Relaxed structures: P-4m2 AlInP2(100) [zincblende (110)] on C2/c Li3TaO4(001)

3 cells of AlInP2(100) on 2 of Li3TaO4(001), with [001] along [1-10]; the film is strained by +5.0% and −0.5% in the plane and −1.8% along its normal. The learned potential PET-MAD placed the film on the substrate, for up to three pairs of terminations. DFT then relaxed up to 6 Å on each side of the interface, with the rest of the substrate held and the rest of the film rigid, and the same atoms of each slab alone.

The strained slab of P-4m2 AlInP2(100) [zincblende (110)] alone (15 Al, 15 In and 30 P atoms), relaxed in r2SCAN+rVV10:
60
Lattice="5.9714 0 0 -0.0396 11.9427 0 0 0 32" pbc="T T F"
P 2.587 3.026 6.985
P 2.575 7.007 6.984
P 2.561 10.987 6.984
Al 1.545 1.032 7.658
Al 1.532 5.014 7.658
Al 1.519 8.994 7.658
In 4.128 3.019 9.039
In 4.115 7 9.039
In 4.102 10.981 9.039
P 5.734 1.032 9.189
P 5.721 5.013 9.189
P 5.707 8.994 9.189
Al 1.173 1.027 11.145
P 2.536 3.02 11.092
Al 1.16 5.008 11.145
P 2.523 7.001 11.092
Al 1.146 8.989 11.145
P 2.51 10.981 11.092
P 5.759 1.023 13.085
In 4.142 3.013 13.086
P 5.746 5.004 13.085
In 4.129 6.994 13.086
P 5.733 8.985 13.085
In 4.116 10.975 13.086
Al 1.162 1.03 15.05
P 2.507 3.025 15.05
Al 1.149 5.011 15.05
P 2.494 7.006 15.05
Al 1.135 8.992 15.05
P 2.481 10.987 15.05
P 5.759 1.023 17.014
In 4.142 3.013 17.015
P 5.746 5.004 17.014
In 4.129 6.994 17.015
P 5.733 8.985 17.014
In 4.116 10.975 17.015
Al 1.162 1.03 18.979
P 2.507 3.025 18.979
Al 1.149 5.011 18.979
P 2.494 7.006 18.979
Al 1.135 8.992 18.979
P 2.481 10.987 18.979
In 4.155 3.017 20.912
In 4.142 6.998 20.912
In 4.129 10.978 20.912
P 5.789 1.029 20.954
P 5.776 5.01 20.954
P 5.763 8.991 20.954
P 2.529 3.024 22.934
P 2.516 7.005 22.934
P 2.503 10.985 22.934
Al 1.185 1.031 22.963
Al 1.172 5.012 22.963
Al 1.159 8.993 22.963
In 4.569 3.018 24.402
In 4.556 6.999 24.402
In 4.543 10.98 24.402
P 5.924 1.032 24.99
P 5.911 5.013 24.99
P 5.898 8.994 24.99

The interface (15 Al, 15 In, 60 Li, 80 O, 30 P and 20 Ta atoms), relaxed in r2SCAN+rVV10:
220
Lattice="5.9714 0 0 -0.0396 11.9427 0 0 0 53.76" pbc="T T F"
O 3.631 5.465 7.081
O 3.611 11.436 7.081
O 0.967 1.978 7.156
O 0.948 7.949 7.156
Li 5.227 0.831 7.287
Li 5.207 6.803 7.287
Li 2.076 3.593 7.376
Li 5.08 4.143 7.387
Li 2.057 9.565 7.376
Li 5.06 10.114 7.387
O 0.797 5.197 7.52
O 0.778 11.169 7.52
Ta 2.146 0.547 7.577
O 3.642 2.212 7.597
Ta 2.126 6.519 7.577
O 3.622 8.183 7.597
Li 0.748 2.277 9.409
Li 0.728 8.248 9.409
O 2.333 0.769 9.46
Ta 3.948 2.307 9.493
O 5.16 3.726 9.456
Li 0.451 5.229 9.531
O 2.314 6.741 9.46
Ta 3.929 8.278 9.493
O 5.14 9.697 9.456
Li 0.431 11.2 9.531
O 5.179 0.869 9.577
O 2.318 3.642 9.625
O 5.159 6.841 9.577
O 2.298 9.614 9.625
Li 3.829 5.285 9.703
Li 3.81 11.256 9.703
Li 2.15 0.758 11.529
O 3.622 2.334 11.489
O 0.794 5.15 11.533
Li 2.13 6.729 11.529
O 3.602 8.306 11.489
O 0.774 11.122 11.533
Li 5.468 0.767 11.581
Ta 2.029 3.725 11.586
Li 5.449 6.738 11.581
Ta 2.009 9.696 11.586
O 0.797 2.309 11.651
Li 5.204 3.742 11.699
O 3.643 5.137 11.69
O 0.777 8.28 11.651
Li 5.184 9.714 11.699
O 3.623 11.109 11.69
Li 3.721 2.259 13.546
Li 3.701 8.23 13.546
O 5.162 0.693 13.594
Li 0.752 1.988 13.642
O 2.324 3.819 13.551
Ta 3.718 5.433 13.65
O 5.142 6.665 13.594
Li 0.732 7.959 13.642
O 2.305 9.79 13.551
Ta 3.698 11.404 13.65
O 2.313 0.696 13.697
O 5.136 3.837 13.74
Li 0.727 5.316 13.73
O 2.294 6.667 13.697
O 5.117 9.809 13.74
Li 0.707 11.287 13.73
Li 2.236 3.648 15.62
O 3.798 5.127 15.61
Li 2.216 9.62 15.62
O 3.778 11.098 15.61
Li 2.231 1.005 15.708
O 0.669 2.297 15.653
Ta 5.217 3.532 15.7
Li 2.211 6.977 15.708
O 0.65 8.268 15.653
Ta 5.197 9.503 15.7
Li 5.233 0.734 15.804
O 3.792 2.3 15.757
O 0.639 5.145 15.799
Li 5.213 6.706 15.804
O 3.773 8.271 15.757
O 0.619 11.117 15.799
O 2.183 0.684 17.709
O 5.298 3.829 17.666
Li 3.733 5.22 17.662
O 2.163 6.656 17.709
O 5.278 9.8 17.666
Li 3.713 11.191 17.662
Li 0.829 2.236 17.845
Li 3.472 2.25 17.757
O 2.175 3.807 17.812
Ta 0.935 5.227 17.765
Li 0.809 8.208 17.845
Li 3.452 8.221 17.757
O 2.155 9.779 17.812
Ta 0.916 11.199 17.765
O 5.327 0.669 17.855
O 5.307 6.641 17.855
Li 5.127 3.74 19.735
O 0.63 5.307 19.726
Li 5.108 9.711 19.735
O 0.61 11.278 19.726
Ta 5.021 0.749 19.816
O 3.781 2.169 19.769
Li 2.484 3.726 19.823
Ta 5.001 6.72 19.816
O 3.761 8.14 19.769
Li 2.465 9.697 19.823
Li 2.223 0.756 19.919
O 0.658 2.147 19.915
O 3.774 5.292 19.872
Li 2.204 6.727 19.919
O 0.638 8.119 19.915
O 3.754 11.263 19.872
O 5.315 0.833 21.777
O 2.151 3.705 21.837
Li 0.726 5.248 21.803
O 5.288 6.806 21.788
O 2.148 9.652 21.821
Li 0.72 11.239 21.804
Li 3.72 2.337 21.938
Ta 0.711 2.47 21.885
O 5.261 3.7 21.934
Li 3.708 5.037 21.918
Li 3.7 8.302 21.941
Ta 0.719 8.422 21.876
O 5.272 9.655 21.93
Li 3.757 10.993 21.879
O 2.163 0.888 21.973
O 2.155 6.857 22.04
O 0.803 2.176 23.801
Li 2.285 3.72 23.844
Li 5.175 6.57 23.823
O 0.757 8.124 23.833
Li 2.305 9.796 23.788
O 3.629 11.294 23.841
Ta 2.278 0.612 23.935
Li 5.266 0.673 23.916
O 0.767 5.289 24.049
O 3.575 5.372 23.959
Ta 2.092 6.577 24.04
Li 5.218 9.947 24.006
O 0.852 11.247 24.025
O 3.649 2.166 24.133
Li 5.153 3.85 24.125
O 3.611 8.328 24.198
O 2.225 0.981 25.886
Li 3.704 5.386 25.945
O 2.327 6.948 25.953
O 5.406 9.528 26.041
Li 0.583 11.159 25.951
O 5.29 0.722 26.083
Ta 3.999 8.274 26.086
Ta 3.951 1.976 26.199
O 4.594 3.746 26.155
O 5.029 6.752 26.319
Li 0.708 7.848 26.531
Li 0.807 1.47 27.025
Li 5.828 4.985 26.985
Li 4.582 10.852 27.306
O 3.141 9.349 27.463
O 3.554 1.8 28.012
P 1.024 3.579 28.898
P 1.001 11.565 28.858
P 0.934 7.529 28.997
Al 2.263 9.505 29.029
Al 2.411 1.607 29.318
Al 2.025 5.577 29.582
In 5.375 3.571 30.924
P 3.737 9.62 30.947
In 5.428 11.555 30.903
In 5.338 7.656 30.986
P 3.81 5.596 31.075
P 3.833 1.577 31.173
P 1.022 3.624 32.945
Al 2.384 1.628 33.037
Al 2.373 5.613 33.017
P 1.02 7.614 32.963
Al 2.396 9.607 32.959
P 1.005 11.573 32.958
P 3.782 1.638 34.949
In 5.386 3.628 34.95
P 3.769 5.619 34.949
In 5.373 7.609 34.95
P 3.756 9.599 34.949
In 5.36 11.59 34.95
Al 2.408 1.63 36.913
P 1.049 3.617 36.913
Al 2.395 5.611 36.913
P 1.036 7.598 36.913
Al 2.382 9.592 36.913
P 1.023 11.578 36.913
P 3.782 1.638 38.878
In 5.386 3.628 38.879
P 3.769 5.619 38.878
In 5.373 7.609 38.879
P 3.756 9.599 38.878
In 5.36 11.59 38.879
Al 2.408 1.63 40.843
P 1.049 3.617 40.842
Al 2.395 5.611 40.843
P 1.036 7.598 40.842
Al 2.382 9.592 40.843
P 1.023 11.578 40.842
P 3.752 1.632 42.817
In 5.373 3.625 42.775
P 3.739 5.612 42.817
In 5.36 7.606 42.775
P 3.726 9.593 42.817
In 5.347 11.587 42.775
Al 2.385 1.63 44.827
P 1.028 3.618 44.797
Al 2.372 5.611 44.827
P 1.015 7.599 44.797
Al 2.358 9.591 44.827
P 1.001 11.58 44.797
In 4.959 3.623 46.266
In 4.946 7.604 46.266
In 4.933 11.585 46.266
P 3.617 1.628 46.853
P 3.604 5.609 46.853
P 3.591 9.59 46.853

The interface (15 Al, 15 In, 60 Li, 80 O, 30 P and 20 Ta atoms), relaxed in r2SCAN+rVV10:
220
Lattice="5.9714 0 0 -0.0396 11.9427 0 0 0 53.76" pbc="T T F"
O 5.022 3.635 7.235
O 5.002 9.607 7.235
O 2.512 0.967 7.28
O 2.492 6.938 7.28
Li 0.892 2.075 7.44
Li 0.873 8.047 7.44
Li 0.328 5.115 7.517
Li 3.65 5.215 7.487
Li 0.308 11.086 7.517
Li 3.63 11.186 7.487
O 5.27 0.812 7.645
O 5.251 6.783 7.645
Ta 3.943 2.138 7.709
O 2.321 3.66 7.723
Ta 3.923 8.109 7.709
O 2.301 9.632 7.723
Li 2.145 0.743 9.561
O 3.717 2.322 9.591
Ta 2.016 3.764 9.62
O 0.756 5.145 9.579
Li 2.125 6.714 9.561
O 3.697 8.293 9.591
Ta 1.996 9.735 9.62
O 0.736 11.117 9.579
Li 5.519 0.716 9.661
O 0.841 2.291 9.715
Li 5.5 6.687 9.661
O 0.821 8.263 9.715
Li 5.196 3.753 9.805
O 3.627 5.139 9.751
Li 5.176 9.725 9.805
O 3.607 11.11 9.751
O 2.339 3.819 11.617
O 2.319 9.79 11.617
O 5.167 0.674 11.658
Li 0.757 1.998 11.704
Li 3.7 2.259 11.657
Ta 3.711 5.429 11.714
O 5.147 6.645 11.658
Li 0.737 7.97 11.704
Li 3.681 8.23 11.657
Ta 3.691 11.4 11.714
O 2.316 0.697 11.773
O 5.144 3.833 11.813
Li 0.726 5.319 11.822
O 2.296 6.668 11.773
O 5.124 9.804 11.813
Li 0.706 11.29 11.822
O 0.669 2.297 13.72
Li 2.236 3.648 13.687
O 3.798 5.127 13.677
O 0.65 8.268 13.72
Li 2.216 9.62 13.687
O 3.778 11.098 13.677
Li 2.231 1.005 13.775
O 3.792 2.3 13.823
Ta 5.217 3.532 13.767
Li 2.211 6.977 13.775
O 3.773 8.271 13.823
Ta 5.197 9.503 13.767
Li 5.233 0.734 13.87
O 0.639 5.145 13.866
Li 5.213 6.706 13.87
O 0.619 11.117 13.866
O 5.298 3.829 15.733
Li 3.733 5.22 15.728
O 5.278 9.8 15.733
Li 3.713 11.191 15.728
O 2.183 0.684 15.776
Li 3.472 2.25 15.824
Ta 0.935 5.227 15.832
O 2.163 6.656 15.776
Li 3.452 8.221 15.824
Ta 0.916 11.199 15.832
O 5.327 0.669 15.922
Li 0.829 2.236 15.912
O 2.175 3.807 15.879
O 5.307 6.641 15.922
Li 0.809 8.208 15.912
O 2.155 9.779 15.879
O 3.781 2.169 17.835
Li 5.127 3.74 17.802
O 0.63 5.307 17.793
O 3.761 8.14 17.835
Li 5.108 9.711 17.802
O 0.61 11.278 17.793
Ta 5.021 0.749 17.882
Li 2.484 3.726 17.89
O 3.774 5.292 17.939
Ta 5.001 6.72 17.882
Li 2.465 9.697 17.89
O 3.754 11.263 17.939
Li 2.223 0.756 17.986
O 0.658 2.147 17.981
Li 2.204 6.727 17.986
O 0.638 8.119 17.981
O 5.318 0.831 19.848
Li 0.723 5.242 19.844
O 5.298 6.802 19.848
Li 0.703 11.213 19.844
Ta 0.74 2.445 19.947
O 2.164 3.677 19.891
Li 3.725 4.971 19.939
Ta 0.72 8.416 19.947
O 2.144 9.648 19.891
Li 3.705 10.942 19.939
O 2.158 0.849 20.037
Li 3.72 2.328 20.027
O 5.287 3.679 19.994
O 2.138 6.82 20.037
Li 3.701 8.299 20.027
O 5.267 9.651 19.994
Li 5.227 0.627 21.895
O 0.814 2.139 21.897
Li 5.207 6.665 21.931
O 0.799 8.121 21.918
O 3.611 11.228 21.94
Ta 2.23 0.525 21.976
Li 5.226 4.008 21.995
O 3.642 5.305 21.963
Ta 2.221 6.548 22.021
Li 5.162 9.892 22.02
O 0.773 11.231 22.032
O 3.605 2.154 22.053
Li 2.243 3.725 22.062
O 0.804 5.31 22.083
Li 2.225 9.677 22.109
O 3.619 8.132 22.172
O 2.319 0.824 23.916
Li 0.764 2.227 23.948
O 5.168 0.775 24.002
Ta 3.954 2.206 24.011
O 5.142 3.673 23.974
Li 3.815 5.186 24.035
O 2.305 6.812 24.013
O 5.115 9.629 24.048
Li 0.452 11.18 24.013
Li 3.771 11.175 24.04
Li 0.512 5.221 24.098
Li 0.751 8.235 24.104
O 2.374 3.677 24.178
O 5.138 6.776 24.245
Ta 3.898 8.193 24.184
O 2.334 9.672 24.236
Li 2.12 0.749 25.879
O 3.63 2.15 25.916
Li 5.437 0.744 25.995
O 0.744 2.26 25.958
O 0.725 11.178 25.98
Ta 2.043 3.627 26.101
Li 5.203 3.71 26.099
O 0.826 5.052 26.078
O 3.602 8.34 26.129
Li 2.201 6.705 26.241
Li 5.656 6.713 26.228
O 0.813 8.382 26.233
Ta 2.004 9.838 26.182
Li 5.131 9.871 26.186
O 3.555 11.179 26.511
O 3.619 4.733 26.698
In 3.454 0.229 28.58
P 2.138 2.41 28.654
P 1.85 6.345 28.802
P 1.926 10.194 28.842
In 3.524 4.5 28.886
In 3.347 8.218 29.228
P 5.27 0.361 30.463
Al 0.721 2.336 30.54
P 5.337 4.333 30.63
Al 0.568 10.318 30.723
Al 0.679 6.316 30.786
P 5.285 8.292 30.762
In 3.687 0.382 32.537
P 2.007 2.322 32.594
In 3.656 4.282 32.593
P 1.998 10.344 32.646
P 2.059 6.292 32.709
In 3.571 8.332 32.69
P 5.274 0.348 34.588
Al 0.648 2.343 34.588
P 5.261 4.329 34.588
Al 0.635 6.324 34.588
P 5.248 8.31 34.588
Al 0.622 10.305 34.588
In 3.639 0.36 36.553
P 2.022 2.35 36.553
In 3.626 4.341 36.553
P 2.009 6.331 36.553
In 3.613 8.322 36.553
P 1.996 10.312 36.553
P 5.274 0.348 38.517
Al 0.648 2.343 38.517
P 5.261 4.329 38.517
Al 0.635 6.324 38.517
P 5.248 8.31 38.517
Al 0.622 10.305 38.517
In 3.639 0.36 40.482
P 2.022 2.35 40.482
In 3.626 4.341 40.482
P 2.009 6.331 40.482
In 3.613 8.322 40.482
P 1.996 10.312 40.482
Al 0.633 2.355 42.419
Al 0.619 6.335 42.419
Al 0.606 10.316 42.419
P 5.248 0.362 42.472
P 5.235 4.343 42.472
P 5.221 8.324 42.472
P 2.044 2.351 44.371
P 2.031 6.331 44.371
P 2.017 10.312 44.371
In 3.646 0.362 44.515
In 3.633 4.343 44.515
In 3.62 8.324 44.515
Al 0.269 2.353 45.909
Al 0.256 6.334 45.909
Al 0.243 10.315 45.909
P 5.191 0.357 46.563
P 5.178 4.338 46.563
P 5.165 8.319 46.563

The strained slab of P-4m2 AlInP2(100) [zincblende (110)] alone (15 Al, 15 In and 30 P atoms), relaxed in r2SCAN+rVV10:
60
Lattice="5.9714 0 0 -0.0396 11.9427 0 0 0 32" pbc="T T F"
P 1.866 2.346 7.004
P 1.853 6.327 7.005
P 1.84 10.309 7.004
In 3.232 0.36 7.581
In 3.219 4.341 7.581
In 3.205 8.322 7.581
Al 0.647 2.348 9.031
Al 0.634 6.329 9.031
Al 0.621 10.31 9.031
P 5.266 0.356 9.06
P 5.252 4.337 9.06
P 5.239 8.317 9.06
P 1.999 2.348 11.048
P 1.986 6.329 11.049
P 1.973 10.31 11.048
In 3.629 0.361 11.071
In 3.616 4.342 11.071
In 3.603 8.323 11.071
P 5.272 0.354 13.019
Al 0.646 2.349 13.019
P 5.259 4.335 13.019
Al 0.633 6.33 13.019
P 5.246 8.316 13.019
Al 0.62 10.31 13.019
In 3.637 0.365 14.984
P 2.02 2.356 14.983
In 3.624 4.346 14.984
P 2.007 6.337 14.983
In 3.611 8.327 14.984
P 1.994 10.318 14.983
P 5.272 0.354 16.948
Al 0.646 2.349 16.948
P 5.259 4.335 16.948
Al 0.633 6.33 16.948
P 5.246 8.316 16.948
Al 0.62 10.31 16.948
In 3.637 0.365 18.913
P 2.02 2.356 18.912
In 3.624 4.346 18.913
P 2.007 6.337 18.912
In 3.611 8.327 18.913
P 1.994 10.318 18.912
P 5.246 0.368 20.903
Al 0.631 2.36 20.85
P 5.233 4.348 20.903
Al 0.617 6.341 20.85
P 5.219 8.329 20.903
Al 0.604 10.322 20.85
P 2.042 2.356 22.801
P 2.029 6.337 22.801
P 2.015 10.318 22.801
In 3.644 0.368 22.946
In 3.631 4.349 22.946
In 3.618 8.33 22.946
Al 0.267 2.359 24.34
Al 0.254 6.34 24.34
Al 0.241 10.321 24.34
P 5.189 0.363 24.994
P 5.176 4.344 24.994
P 5.163 8.325 24.994
